Relaxed structures from a DFT study of an O vacancy near the interface of amorphous HfO2 on amorphous In2O3

They can include metastable forms and reference structures, such as a clean host or a free molecule. Learned potentials proposed many of the starting structures, and made any amorphous part.

A reaction's end (HHf40In52O157, charge +1), relaxed in r2SCAN:
250
Lattice="11 0 0 0 11 0 0 0 26.2338" pbc="T T T"
O 10.871 9.497 0
O 9.518 7.148 0.246
Hf 7.707 8.147 0.206
O 5.833 9.47 0.244
Hf 5.584 5.483 0.33
O 10.992 4.581 0.405
O 3.894 6.453 0.514
In 9.832 0.241 0.629
O 1.062 0.838 0.561
In 1.81 5.702 0.558
O 7.729 0.879 0.741
O 2.72 3.685 0.988
O 2.787 9.682 1.104
In 5.728 0.342 1.387
In 0.762 2.917 1.412
In 4.311 8.294 1.405
O 3.782 1.276 1.589
O 6.501 7.183 1.634
O 8.661 9.335 1.659
O 9.901 1.992 1.894
In 10.721 8.321 1.885
In 7.923 2.868 2.042
O 5.583 4.599 2.103
O 1.51 7.241 2.066
In 2.121 0.151 2.446
O 6.103 2.009 2.645
In 4.194 3.063 2.7
O 1.011 4.745 2.899
O 8.258 4.732 2.999
O 0.198 10.179 3.048
O 5.619 10.159 3.218
O 1.367 1.95 3.285
In 7.478 9.17 3.324
In 6.5 5.928 3.449
O 4.254 7.49 3.38
In 10.148 5.329 3.604
O 10.04 7.454 3.738
In 2.362 6.429 3.772
In 10.286 1.435 3.919
O 8.247 2.005 4.104
O 3.51 4.497 4.174
O 7.155 7.566 4.496
O 2.674 10.549 4.493
In 6.341 0.937 4.575
O 4.354 1.978 4.655
In 1.586 3.594 4.657
O 10.439 3.419 4.795
In 4.228 9.029 4.839
O 7.895 10.422 4.928
In 0.784 9.565 5.009
O 2.238 8.034 5.266
O 6.418 4.979 5.412
In 8.288 3.57 5.534
O 1.292 5.579 5.557
In 8.955 7.514 5.638
O 10.719 0.459 5.686
O 9.218 5.484 5.653
In 4.799 3.684 5.825
In 3.204 0.845 6.131
O 5.09 10.651 6.164
O 6.694 2.356 6.253
O 1.847 2.541 6.438
O 10.367 8.882 6.461
O 4.614 7.876 6.625
In 8.996 10.544 6.649
In 10.768 4.92 6.965
In 2.631 6.709 6.974
In 6.02 6.307 7.14
O 4.179 5.164 7.24
O 7.577 7.862 7.176
In 0.335 1.583 7.524
O 4.211 2.297 7.485
O 9.646 3.101 7.451
O 1.889 10.879 7.613
In 6.005 1.342 7.92
In 5.722 9.304 7.852
O 1.555 4.989 8.126
O 7.413 10.736 8.077
O 10.065 6.406 8.283
O 10.132 0.098 8.382
In 2.964 3.589 8.537
In 0.407 9.279 8.545
O 7.282 5.106 8.604
O 1.693 7.673 8.551
O 4.725 10.907 9.046
In 8.273 7.149 9.068
O 5.947 7.62 9.094
O 1.499 2.144 9.37
In 8.729 3.517 9.358
In 2.68 0.335 9.601
O 6.609 2.319 9.678
In 0.69 6.062 9.675
O 9.591 8.829 9.653
In 8.655 10.793 9.956
O 10.449 4.388 10.076
O 4.039 4.165 10.181
In 6.032 4.428 10.18
O 1.367 9.96 10.424
O 9.323 1.802 10.634
In 5.586 0.777 10.926
O 6.708 9.975 10.864
In 0.358 2.851 11.102
In 5.664 7.95 11.133
O 7.94 7.295 11.171
O 3.57 7.402 11.242
O 7.827 4.225 11.319
O 3.603 1.105 11.361
O 0.506 7.121 11.439
O 1.696 4.662 11.578
O 5.742 5.863 11.723
In 9.742 8.246 11.757
In 2.019 8.598 11.849
In 3.659 5.394 11.95
O 9.11 10.274 11.997
In 8.266 2.542 12.437
O 6.725 1.095 12.631
In 7.683 5.853 12.726
O 0.954 1.576 12.773
O 10.226 3.664 12.905
In 0.232 5.487 12.924
In 3.027 2.247 13.03
O 4.466 3.686 13.118
In 7.25 10.11 13.08
O 5.831 8.602 13.159
O 0.235 9.036 13.288
O 9.519 6.801 13.386
In 10.454 10.962 13.391
O 3.144 9.08 13.546
O 9.258 1.567 14.043
O 7.21 3.485 14.17
O 3.999 6.088 14.164
O 1.612 3.934 14.253
O 3.647 1.024 14.603
Hf 0.138 2.661 14.603
O 6.733 6.017 14.573
O 8.758 9.379 14.596
O 0.792 6.436 14.729
Hf 4.527 8.104 14.715
Hf 5.404 4.329 14.79
In 2.241 10.432 14.808
H 6.997 0.369 15.125
Hf 10.475 8.014 15.092
O 0.506 0.552 15.166
Hf 2.448 5.52 15.518
Hf 8 2.294 15.65
O 9.678 3.654 15.672
O 1.212 8.834 15.721
O 6.226 8.468 15.782
O 3.613 3.871 15.945
O 3.856 9.773 16.098
O 5.938 2.555 16.241
O 9.221 6.557 16.243
Hf 4.831 0.68 16.25
O 3.358 7.206 16.331
Hf 7.148 6.845 16.432
Hf 8.109 10.044 16.448
O 9.111 0.828 16.572
O 0.882 2.479 16.616
O 5.707 5.359 16.702
O 10.028 9.339 16.854
Hf 9.399 4.791 17.306
O 6.29 10.763 17.35
Hf 0.088 0.797 17.41
O 1.737 5.093 17.363
Hf 2.283 8.543 17.395
O 8.049 3.272 17.5
O 3.593 1.195 17.618
Hf 2.547 3.178 17.66
O 7.818 8.39 17.739
O 1.489 10.427 17.895
Hf 6.238 4.007 18.02
O 0.662 7.511 18.131
O 7.649 5.65 18.239
O 4.403 3.422 18.555
O 10.613 4.49 18.791
Hf 9.921 8.636 18.804
O 8.483 10.397 18.789
O 10.064 1.59 19.028
O 1.482 1.702 18.96
Hf 6.559 9.728 19.071
O 3.179 9.079 19.208
Hf 2.889 0.172 19.408
Hf 1.208 5.86 19.381
O 5.84 7.898 19.375
O 3.148 6.31 19.548
O 2.129 3.926 19.635
O 4.973 10.81 19.828
O 9.064 7.211 19.885
Hf 0.227 2.954 20.142
O 6.123 4.497 20.068
Hf 7.144 6.436 20.21
O 10.496 9.913 20.235
Hf 8.934 0.611 20.415
Hf 4.09 3.677 20.529
Hf 4.03 7.691 20.517
O 7.204 1.814 20.574
O 0.508 7.429 20.652
O 3.64 1.717 20.797
O 7.171 10.246 21.02
O 0.283 4.922 21.187
O 1.913 10.762 21.211
O 9.575 2.497 21.337
O 8.425 5.146 21.268
Hf 5.621 0.789 21.52
O 5.483 6.667 21.495
Hf 0.84 9.104 21.734
Hf 7.453 3.497 21.825
Hf 9.896 6.536 21.839
O 1.084 2.479 21.991
O 3.193 4.733 21.975
O 7.801 7.6 21.978
O 2.78 8.075 22.041
O 5.374 2.856 22.128
O 9.318 0.128 22.358
O 10.009 8.531 22.63
O 4.254 10.92 22.703
Hf 2.473 1.076 22.825
Hf 8.037 9.566 22.869
Hf 1.313 4.451 23.026
O 6.457 4.788 23.182
O 0.641 6.463 23.212
Hf 10.226 1.789 23.285
Hf 6.497 6.806 23.376
O 6.778 0.325 23.49
O 8.203 2.771 23.502
Hf 4.439 4.412 23.616
O 6.155 8.836 23.615
O 0.81 0.603 23.817
O 2.993 2.832 23.811
O 1.155 9.043 23.815
O 9.196 6.283 23.879
O 10.745 3.662 24.002
O 4.566 6.445 23.953
Hf 2.628 7.319 24.006
O 2.502 5.236 24.505
Hf 5.031 10.308 24.52
Hf 10.471 7.877 24.677
O 8.571 9.012 24.782
O 3.143 0.436 24.852
O 3.527 8.92 24.905
O 9.357 1.118 25.015
Hf 7.435 1.778 25.103
In 9.4 4.769 25.337
O 6.893 6.555 25.41
O 4.988 3.885 25.501
O 5.491 1.126 25.575
O 1.281 7.38 25.601
Hf 1.782 10.097 25.555
In 3.55 2.246 25.875
O 7.839 3.6 26.179

A reaction's end (HHf40In52O157, charge +1), relaxed in r2SCAN:
250
Lattice="11 0 0 0 11 0 0 0 26.2338" pbc="T T T"
O 10.883 9.499 0.005
Hf 7.707 8.166 0.212
O 5.843 9.498 0.22
Hf 5.489 5.548 0.294
O 9.515 7.169 0.265
O 10.972 4.588 0.408
O 1.072 0.846 0.548
O 3.82 6.53 0.544
In 9.833 0.244 0.616
O 7.731 0.874 0.725
In 1.756 5.739 0.691
O 2.71 3.708 0.981
O 2.802 9.708 1.11
In 5.726 0.374 1.363
In 0.761 2.915 1.387
In 4.337 8.345 1.475
O 3.779 1.301 1.572
O 6.444 7.263 1.645
O 8.662 9.359 1.661
O 9.904 1.997 1.862
In 10.704 8.374 1.919
In 7.932 2.89 2.022
O 5.546 4.668 2.068
O 1.497 7.33 2.142
In 2.13 0.175 2.452
O 6.093 2.061 2.604
In 4.179 3.109 2.676
O 1.016 4.814 2.87
O 8.225 4.744 3.045
O 0.192 10.23 3.08
O 5.609 10.182 3.179
O 1.369 1.985 3.27
In 7.472 9.199 3.326
In 6.459 5.978 3.439
O 4.252 7.533 3.45
In 10.14 5.367 3.594
O 9.99 7.48 3.736
In 2.355 6.491 3.838
In 10.281 1.435 3.892
O 8.245 2.008 4.052
O 3.487 4.549 4.163
In 6.325 0.977 4.534
O 7.135 7.604 4.508
O 2.677 10.579 4.497
O 4.331 2.036 4.616
In 1.563 3.636 4.644
O 10.419 3.447 4.713
In 4.245 9.078 4.91
O 7.888 10.461 4.912
In 0.796 9.627 5.06
O 2.241 8.084 5.345
In 8.282 3.619 5.446
O 6.396 5.051 5.399
O 1.269 5.611 5.575
In 8.937 7.539 5.646
O 10.691 0.489 5.685
O 9.23 5.51 5.673
In 4.786 3.75 5.792
In 3.198 0.903 6.116
O 5.101 10.74 6.14
O 6.686 2.426 6.171
O 1.816 2.578 6.428
O 10.357 8.906 6.474
O 4.624 7.965 6.714
In 8.97 10.562 6.65
In 10.757 4.962 7.013
In 2.622 6.771 7.042
In 6.022 6.357 7.147
O 4.17 5.226 7.234
O 7.593 7.903 7.209
O 4.212 2.37 7.433
O 9.658 3.109 7.403
In 0.308 1.584 7.511
O 1.85 10.899 7.583
In 5.996 1.362 7.8
In 5.748 9.322 7.996
O 7.391 10.774 8.048
O 1.566 5.058 8.148
O 10.1 6.5 8.309
O 10.094 0.097 8.404
In 2.963 3.629 8.511
O 7.311 5.129 8.559
O 1.703 7.739 8.649
In 0.325 9.274 8.578
O 4.644 10.977 8.942
In 8.272 7.143 9.099
O 5.976 7.565 9.15
O 1.499 2.176 9.339
In 8.699 3.445 9.293
O 6.655 2.361 9.536
In 2.618 0.346 9.57
In 0.681 6.082 9.726
O 9.555 8.86 9.764
O 10.43 4.362 9.974
In 8.572 10.763 10.032
In 6.051 4.471 10.124
O 4.063 4.136 10.171
O 1.295 10.014 10.479
O 6.612 9.975 10.632
O 9.356 1.74 10.652
In 5.557 0.787 10.771
In 0.36 2.881 11.052
O 7.857 4.213 11.235
O 7.948 7.245 11.215
O 3.667 7.401 11.246
In 5.785 7.985 11.226
O 3.582 1.066 11.321
O 1.69 4.741 11.497
O 0.48 7.193 11.477
O 5.777 5.832 11.749
In 2.082 8.574 11.736
In 3.697 5.38 11.925
In 9.656 8.271 11.872
O 8.835 10.248 12.223
O 6.612 1.301 12.43
In 8.284 2.555 12.375
O 0.962 1.581 12.701
In 7.728 5.736 12.727
O 10.255 3.665 12.865
In 0.265 5.483 12.905
In 3.067 2.196 12.998
O 4.457 3.674 13.115
In 10.493 0.043 13.172
O 5.893 8.697 13.257
O 9.544 6.696 13.412
O 0.025 9.049 13.436
O 3.062 9.004 13.525
In 6.964 10.592 13.585
O 9.269 1.587 13.99
O 7.269 3.55 14.12
O 1.653 3.882 14.206
O 4.036 6.047 14.175
H 7.822 8.319 14.309
O 3.61 0.96 14.57
Hf 0.163 2.637 14.579
O 6.78 6.051 14.56
O 0.848 6.368 14.722
Hf 4.516 8.055 14.71
Hf 5.43 4.322 14.763
In 2.18 10.367 14.78
O 8.47 8.585 14.983
O 0.473 0.527 15.082
Hf 10.544 7.867 15.16
Hf 2.487 5.455 15.531
Hf 8.041 2.321 15.599
O 9.709 3.622 15.677
O 1.227 8.774 15.763
O 3.645 3.817 15.947
O 6.016 8.3 16.006
O 5.968 2.476 16.125
O 3.804 9.745 16.085
Hf 4.79 0.639 16.213
O 3.336 7.146 16.338
O 9.356 6.462 16.368
Hf 7.21 6.817 16.427
O 9.073 0.794 16.495
Hf 8.093 10.013 16.529
O 0.902 2.409 16.59
O 5.766 5.298 16.668
O 10.054 9.403 16.858
O 6.289 10.743 17.295
Hf 0.079 0.724 17.371
Hf 9.42 4.715 17.357
O 1.738 5.034 17.36
Hf 2.329 8.512 17.415
O 8.037 3.21 17.489
O 3.591 1.159 17.609
Hf 2.554 3.124 17.663
O 7.858 8.35 17.785
O 1.501 10.393 17.906
Hf 6.251 3.973 18.02
O 0.681 7.488 18.149
O 7.659 5.606 18.249
O 4.421 3.371 18.548
O 10.645 4.438 18.825
Hf 9.938 8.588 18.79
O 8.438 10.41 18.751
O 10.081 1.541 18.989
O 1.493 1.669 18.953
Hf 6.526 9.716 19.077
O 3.211 9.053 19.239
Hf 2.89 0.144 19.418
Hf 1.225 5.828 19.397
O 5.851 7.887 19.427
O 3.164 6.285 19.549
O 2.151 3.89 19.636
O 4.983 10.832 19.804
O 9.102 7.158 19.889
Hf 0.253 2.905 20.141
O 6.127 4.48 20.062
Hf 7.16 6.416 20.216
O 10.472 9.865 20.222
Hf 8.937 0.587 20.392
Hf 4.101 3.648 20.526
O 7.211 1.792 20.565
Hf 4.039 7.645 20.561
O 0.54 7.397 20.678
O 3.632 1.693 20.813
O 7.171 10.219 21.002
O 0.308 4.895 21.193
O 1.904 10.73 21.211
O 9.592 2.457 21.308
O 8.432 5.12 21.278
Hf 5.631 0.771 21.527
O 5.498 6.625 21.532
Hf 7.459 3.472 21.821
Hf 9.909 6.51 21.848
Hf 0.847 9.072 21.756
O 1.093 2.448 21.995
O 3.213 4.716 21.964
O 7.816 7.584 21.966
O 5.388 2.831 22.123
O 2.788 8.028 22.082
O 9.323 0.101 22.335
O 10.018 8.508 22.638
O 4.257 10.881 22.685
Hf 2.489 1.053 22.823
Hf 8.043 9.546 22.86
Hf 1.326 4.429 23.033
O 6.476 4.754 23.196
Hf 10.239 1.755 23.268
O 0.607 6.423 23.25
Hf 6.559 6.769 23.403
O 6.779 0.301 23.46
O 8.226 2.74 23.48
Hf 4.448 4.404 23.614
O 6.169 8.803 23.613
O 0.822 0.564 23.808
O 3 2.818 23.803
O 1.159 9.004 23.839
O 9.142 6.273 23.88
O 10.754 3.627 23.999
O 4.622 6.418 24.041
Hf 2.641 7.293 24.063
O 2.531 5.22 24.476
Hf 5.042 10.285 24.517
Hf 10.471 7.859 24.7
O 3.157 0.431 24.84
O 8.573 9.005 24.778
O 3.531 8.918 24.914
O 9.363 1.076 24.987
Hf 7.447 1.762 25.091
In 9.404 4.742 25.31
O 5.497 1.133 25.54
O 4.976 3.894 25.511
O 6.908 6.548 25.451
O 1.269 7.34 25.629
Hf 1.793 10.102 25.558
In 3.547 2.252 25.866
O 7.877 3.557 26.154

A reaction's end (HHf40In52O157, charge +1), relaxed in r2SCAN:
250
Lattice="11 0 0 0 11 0 0 0 26.2338" pbc="T T T"
Hf 7.698 8.156 0.191
Hf 5.644 5.445 0.309
O 9.508 7.175 0.253
O 5.81 9.477 0.262
O 10.953 4.59 0.398
In 1.813 5.677 0.482
O 3.929 6.404 0.486
In 9.797 0.249 0.644
O 1.027 0.847 0.569
O 7.688 0.917 0.748
O 2.681 3.681 0.982
O 2.757 9.682 1.108
In 4.266 8.269 1.324
In 5.686 0.348 1.398
In 0.717 2.92 1.406
O 3.741 1.283 1.594
O 6.524 7.151 1.595
O 8.649 9.388 1.625
In 10.732 8.316 1.846
O 9.861 2.005 1.92
In 7.874 2.875 2.038
O 1.517 7.202 2.012
O 5.582 4.586 2.097
In 2.087 0.154 2.45
O 6.068 2.006 2.666
In 4.179 3.068 2.686
O 0.945 4.71 2.891
O 0.197 10.142 3.036
O 8.168 4.691 3.16
O 5.6 10.18 3.236
O 1.305 1.941 3.294
O 4.295 7.457 3.336
In 7.486 9.237 3.292
In 6.315 6.029 3.444
In 10.11 5.356 3.575
In 2.362 6.412 3.711
O 9.986 7.461 3.673
In 10.242 1.474 3.963
O 8.209 2 4.1
O 3.484 4.517 4.133
O 7.093 7.641 4.454
O 2.664 10.559 4.495
In 6.31 0.946 4.606
In 1.578 3.582 4.625
O 4.312 2.008 4.655
In 4.24 9.04 4.797
O 10.397 3.46 4.878
O 7.899 10.438 4.933
In 0.774 9.569 5.002
O 2.246 8.031 5.178
In 8.122 3.723 5.322
O 6.315 5.068 5.392
O 1.277 5.593 5.493
In 8.883 7.568 5.564
O 10.706 0.459 5.699
O 9.18 5.548 5.656
In 4.753 3.701 5.831
In 3.199 0.857 6.136
O 5.085 10.674 6.134
O 6.663 2.436 6.242
O 1.834 2.549 6.415
O 10.34 8.863 6.436
O 4.584 7.914 6.618
In 8.983 10.546 6.668
In 10.765 4.833 6.819
In 2.611 6.712 6.88
O 4.115 5.194 7.199
In 5.959 6.337 7.187
O 7.559 7.901 7.152
In 0.33 1.596 7.548
O 4.197 2.318 7.497
O 9.794 3.121 7.633
O 1.885 10.891 7.61
In 5.694 9.366 7.844
In 6.032 1.431 7.967
O 1.499 4.977 8.071
O 7.406 10.785 8.087
O 10.122 0.091 8.4
O 1.559 7.675 8.377
O 9.825 5.987 8.458
In 0.433 9.377 8.529
In 2.94 3.615 8.552
O 7.2 5.151 8.59
O 4.723 10.927 9.03
In 8.19 7.222 9.057
O 5.94 7.691 9.097
O 1.512 2.13 9.366
In 9.034 3.985 9.391
In 0.644 6.151 9.53
In 2.715 0.343 9.608
O 9.63 8.788 9.618
O 6.488 2.275 9.793
In 8.642 10.83 9.997
O 4.064 4.336 10.081
In 6.081 4.349 10.187
O 1.437 9.909 10.386
O 10.734 4.501 10.504
O 9.393 1.828 10.612
O 6.696 9.995 10.889
In 5.534 0.774 10.994
In 0.394 2.618 11.158
O 7.952 4.25 11.242
O 7.962 7.297 11.172
In 5.713 7.942 11.169
O 3.622 7.367 11.266
O 3.555 1.138 11.384
O 0.636 7.029 11.383
O 5.819 5.829 11.72
In 9.804 8.197 11.697
O 1.99 4.157 11.897
In 2.064 8.569 11.857
In 3.747 5.359 11.956
O 9.083 10.209 12.037
In 8.325 2.525 12.384
O 6.753 1.137 12.629
In 0.298 5.295 12.697
In 7.728 5.807 12.729
O 0.932 1.405 12.86
In 2.966 2.389 13.033
O 10.265 3.531 12.967
O 4.598 3.653 13.118
In 7.231 10.157 13.149
O 5.868 8.598 13.197
O 0.265 8.958 13.179
O 9.607 6.691 13.28
In 10.395 10.837 13.517
O 3.154 9.068 13.559
O 9.211 1.496 14.053
O 7.302 3.579 14.088
O 4.066 6.052 14.174
O 1.644 3.781 14.422
O 0.934 6.343 14.463
O 3.617 1.05 14.579
O 6.818 6.053 14.581
Hf 0.141 2.561 14.664
Hf 4.535 8.082 14.737
O 8.956 9.278 14.736
Hf 5.462 4.342 14.77
In 2.225 10.443 14.776
Hf 10.55 7.781 14.914
H 7.013 0.132 14.99
O 0.476 0.482 15.244
Hf 2.481 5.463 15.488
Hf 8.017 2.347 15.594
O 9.686 3.644 15.67
O 1.113 8.78 15.689
O 6.176 8.423 15.864
O 3.676 3.876 15.972
O 5.963 2.539 16.127
O 3.824 9.773 16.079
Hf 4.809 0.691 16.206
O 9.334 6.536 16.205
O 3.325 7.2 16.297
Hf 7.21 6.866 16.423
Hf 8.219 10.088 16.511
O 9.064 0.926 16.585
O 0.848 2.43 16.682
O 5.745 5.399 16.695
O 10.16 9.752 17.185
Hf 9.417 4.775 17.3
O 1.711 5.084 17.325
Hf 2.273 8.56 17.344
O 6.3 10.76 17.284
Hf 0.049 0.706 17.479
O 8.02 3.303 17.474
O 3.608 1.221 17.599
Hf 2.53 3.148 17.635
O 7.992 8.405 17.701
O 1.611 10.449 17.857
Hf 6.234 4.046 18.015
O 0.669 7.512 18.116
O 7.688 5.68 18.233
O 4.409 3.423 18.546
O 10.607 4.49 18.802
Hf 10 8.64 18.874
O 8.367 10.469 18.867
O 1.469 1.66 19.014
O 10.034 1.599 19.066
Hf 6.51 9.772 19.051
O 3.21 9.056 19.174
O 5.869 7.905 19.335
Hf 2.893 0.169 19.391
Hf 1.209 5.853 19.351
O 2.115 3.912 19.604
O 3.157 6.265 19.553
O 4.965 10.87 19.798
O 9.05 7.228 19.927
Hf 0.216 2.947 20.14
O 6.124 4.527 20.053
Hf 7.152 6.459 20.197
O 10.499 9.965 20.268
Hf 8.886 0.649 20.444
Hf 4.077 3.701 20.506
Hf 4.025 7.682 20.482
O 7.179 1.853 20.605
O 0.483 7.474 20.599
O 3.636 1.741 20.807
O 7.087 10.268 21.067
O 0.288 4.946 21.173
O 1.939 10.753 21.212
O 8.416 5.167 21.288
O 9.556 2.532 21.368
Hf 5.59 0.824 21.515
O 5.481 6.686 21.472
Hf 0.845 9.117 21.735
Hf 7.443 3.53 21.848
Hf 9.892 6.555 21.83
O 1.07 2.489 21.99
O 3.173 4.742 21.967
O 7.785 7.626 21.998
O 2.78 8.083 22.01
O 5.357 2.899 22.135
O 9.276 0.156 22.386
O 10.004 8.551 22.627
O 4.25 10.941 22.712
Hf 2.455 1.088 22.814
Hf 8.012 9.584 22.871
Hf 1.304 4.465 23.004
O 6.442 4.817 23.195
O 0.666 6.5 23.169
Hf 10.21 1.807 23.298
Hf 6.452 6.839 23.355
O 6.768 0.359 23.545
O 8.19 2.828 23.545
Hf 4.424 4.418 23.6
O 6.135 8.863 23.639
O 0.79 0.613 23.81
O 2.977 2.841 23.804
O 1.16 9.063 23.806
O 9.235 6.294 23.884
O 4.528 6.462 23.91
O 10.745 3.678 23.998
Hf 2.611 7.333 23.978
O 2.479 5.246 24.504
Hf 5.01 10.33 24.53
Hf 10.459 7.895 24.665
O 3.117 0.446 24.849
O 8.566 9.03 24.779
O 3.515 8.922 24.922
O 9.338 1.165 25.045
Hf 7.398 1.787 25.103
In 9.373 4.757 25.31
O 6.89 6.576 25.374
O 4.968 3.877 25.483
O 5.452 1.14 25.599
O 1.266 7.389 25.585
Hf 1.762 10.108 25.55
In 3.518 2.256 25.868
O 7.767 3.673 26.211
O 10.857 9.514 26.219

A reaction's end (HHf40In52O157, charge +1), relaxed in r2SCAN:
250
Lattice="11 0 0 0 11 0 0 0 26.2338" pbc="T T T"
Hf 7.705 8.169 0.194
O 5.818 9.499 0.248
Hf 5.59 5.487 0.296
O 9.511 7.199 0.274
O 10.938 4.591 0.394
In 1.788 5.686 0.512
O 3.886 6.441 0.502
In 9.805 0.249 0.642
O 1.041 0.854 0.558
O 7.694 0.908 0.743
O 2.677 3.689 0.981
O 2.762 9.688 1.113
In 4.292 8.298 1.341
In 5.688 0.366 1.382
In 0.715 2.922 1.396
O 3.741 1.291 1.584
O 6.478 7.204 1.597
O 8.649 9.402 1.634
O 9.867 2.006 1.904
In 10.719 8.34 1.86
In 7.883 2.884 2.018
O 1.487 7.219 2.032
O 5.566 4.621 2.08
In 2.088 0.164 2.446
O 6.062 2.036 2.637
In 4.171 3.09 2.666
O 0.939 4.723 2.875
O 0.186 10.169 3.047
O 8.163 4.709 3.143
O 5.595 10.196 3.22
O 1.302 1.95 3.287
O 4.282 7.474 3.349
In 7.484 9.257 3.301
In 6.306 6.051 3.432
In 10.107 5.376 3.562
In 2.354 6.435 3.717
O 9.97 7.479 3.681
In 10.24 1.472 3.95
O 8.209 2.004 4.063
O 3.473 4.537 4.122
O 7.084 7.656 4.453
O 2.658 10.572 4.489
In 6.3 0.967 4.568
O 4.298 2.025 4.628
In 1.567 3.595 4.612
In 4.227 9.059 4.796
O 10.385 3.47 4.858
O 7.876 10.456 4.949
In 0.764 9.593 5.02
O 2.232 8.051 5.187
In 8.12 3.737 5.283
O 6.305 5.084 5.371
O 1.265 5.605 5.484
O 9.175 5.557 5.65
In 8.872 7.577 5.568
O 10.679 0.468 5.7
In 4.739 3.723 5.806
In 3.184 0.878 6.12
O 5.084 10.702 6.12
O 6.657 2.456 6.184
O 1.815 2.561 6.403
O 10.319 8.876 6.447
O 4.578 7.926 6.609
In 8.959 10.555 6.689
In 10.759 4.842 6.812
In 2.601 6.722 6.879
O 4.112 5.209 7.196
In 5.956 6.346 7.165
O 7.543 7.907 7.153
In 0.31 1.601 7.535
O 4.192 2.336 7.458
O 9.787 3.135 7.623
O 1.854 10.889 7.576
In 5.683 9.372 7.818
In 6.031 1.424 7.878
O 1.502 4.988 8.062
O 7.385 10.771 8.12
O 10.095 0.114 8.416
O 1.532 7.688 8.359
In 2.936 3.614 8.54
O 9.817 5.99 8.468
In 0.385 9.377 8.531
O 7.19 5.191 8.568
O 4.681 10.937 8.97
In 8.172 7.231 9.065
O 5.928 7.742 9.113
O 1.499 2.128 9.342
In 9.053 3.998 9.386
In 0.644 6.161 9.521
In 2.669 0.325 9.577
O 9.582 8.82 9.634
O 6.527 2.288 9.674
O 4.08 4.244 10.095
In 8.622 10.85 10.059
In 6.102 4.337 10.151
O 1.415 9.891 10.369
O 10.777 4.474 10.495
O 9.393 1.849 10.636
In 5.463 0.829 10.843
O 6.601 10.116 11.064
In 0.426 2.585 11.164
O 7.982 4.325 11.221
O 3.563 7.311 11.232
O 7.918 7.335 11.166
In 5.658 7.947 11.167
O 3.505 1.145 11.346
O 0.566 7.052 11.359
O 5.797 5.792 11.69
In 9.742 8.25 11.731
In 2.032 8.547 11.846
O 2.01 4.148 11.919
In 3.76 5.315 11.953
O 8.975 10.224 12.104
In 8.425 2.644 12.395
O 6.51 1.661 12.463
In 0.288 5.313 12.641
In 7.669 5.893 12.732
O 0.926 1.393 12.879
H 5.905 2.342 12.854
In 2.946 2.364 13.04
O 10.315 3.545 12.99
O 4.671 3.533 13.161
O 5.85 8.361 13.194
O 0.263 8.965 13.186
O 9.591 6.688 13.278
In 6.936 10.258 13.374
O 3.152 9.018 13.542
In 10.247 10.765 13.637
O 9.185 1.532 14.046
O 7.327 3.591 14.127
O 4.083 5.956 14.173
O 1.698 3.712 14.438
O 0.984 6.289 14.411
O 3.592 0.999 14.552
O 6.84 6.025 14.631
Hf 0.174 2.525 14.672
Hf 4.534 8.003 14.716
In 2.185 10.391 14.718
Hf 5.481 4.329 14.825
Hf 10.581 7.702 14.919
O 9.115 9.201 14.906
O 0.467 0.448 15.256
Hf 2.483 5.403 15.49
Hf 8.062 2.385 15.626
O 9.733 3.646 15.701
O 1.105 8.743 15.717
O 6.088 8.314 15.949
O 3.711 3.84 16.004
O 5.998 2.486 16.117
O 3.781 9.74 16.075
Hf 4.791 0.647 16.162
O 9.378 6.512 16.245
O 3.315 7.137 16.283
O 9.105 0.918 16.543
Hf 7.221 6.841 16.468
Hf 8.315 10.065 16.58
O 0.895 2.406 16.681
O 5.772 5.351 16.742
O 6.327 10.714 17.157
Hf 9.45 4.765 17.336
O 1.728 5.041 17.336
Hf 2.343 8.561 17.32
O 10.204 9.79 17.342
Hf 0.098 0.698 17.509
O 8.056 3.285 17.518
O 3.619 1.189 17.585
Hf 2.568 3.112 17.649
O 8.032 8.392 17.744
O 1.637 10.421 17.903
Hf 6.27 4.013 18.069
O 0.745 7.472 18.123
O 7.713 5.661 18.27
O 4.449 3.367 18.578
O 10.643 4.477 18.829
O 8.28 10.589 18.826
Hf 10.12 8.553 18.927
O 1.498 1.646 19.025
Hf 6.493 9.783 19.004
O 10.064 1.588 19.073
O 3.282 9.039 19.172
Hf 2.921 0.154 19.398
Hf 1.265 5.825 19.356
O 5.902 7.902 19.371
O 2.149 3.889 19.619
O 3.211 6.23 19.577
O 4.998 10.918 19.76
O 9.086 7.188 19.951
O 6.138 4.525 20.087
Hf 0.24 2.934 20.154
Hf 7.173 6.461 20.22
O 10.472 9.938 20.298
Hf 8.888 0.642 20.431
Hf 4.095 3.689 20.528
Hf 4.053 7.666 20.506
O 7.189 1.858 20.618
O 0.503 7.486 20.585
O 3.641 1.728 20.838
O 7.088 10.245 21.053
O 0.323 4.942 21.184
O 1.947 10.732 21.209
O 8.436 5.155 21.316
O 9.575 2.52 21.368
Hf 5.613 0.812 21.52
O 5.499 6.674 21.507
Hf 9.916 6.535 21.846
Hf 0.859 9.111 21.762
Hf 7.457 3.523 21.865
O 1.089 2.477 21.997
O 3.195 4.741 21.984
O 7.804 7.615 22.005
O 2.793 8.062 22.027
O 5.371 2.888 22.156
O 9.274 0.148 22.384
O 10.017 8.536 22.643
O 4.26 10.911 22.697
Hf 2.48 1.076 22.808
Hf 8.02 9.575 22.858
Hf 1.326 4.452 23.017
O 6.461 4.803 23.223
O 0.676 6.489 23.178
Hf 10.227 1.785 23.291
Hf 6.484 6.826 23.377
O 6.77 0.352 23.525
O 8.218 2.823 23.553
Hf 4.442 4.408 23.613
O 6.147 8.849 23.643
O 0.806 0.586 23.793
O 2.984 2.834 23.809
O 1.173 9.046 23.821
O 9.236 6.286 23.898
O 10.765 3.657 24
O 4.56 6.445 23.965
Hf 2.627 7.32 24.002
O 2.49 5.239 24.516
Hf 5.021 10.322 24.524
Hf 10.463 7.89 24.681
O 3.131 0.44 24.839
O 8.568 9.028 24.778
O 3.525 8.919 24.929
O 9.351 1.14 25.035
Hf 7.413 1.772 25.098
In 9.372 4.718 25.284
O 6.909 6.57 25.401
O 4.961 3.883 25.505
O 5.459 1.145 25.58
O 1.266 7.38 25.594
Hf 1.773 10.108 25.551
In 3.515 2.254 25.865
O 7.789 3.635 26.195
O 10.867 9.52 26.222
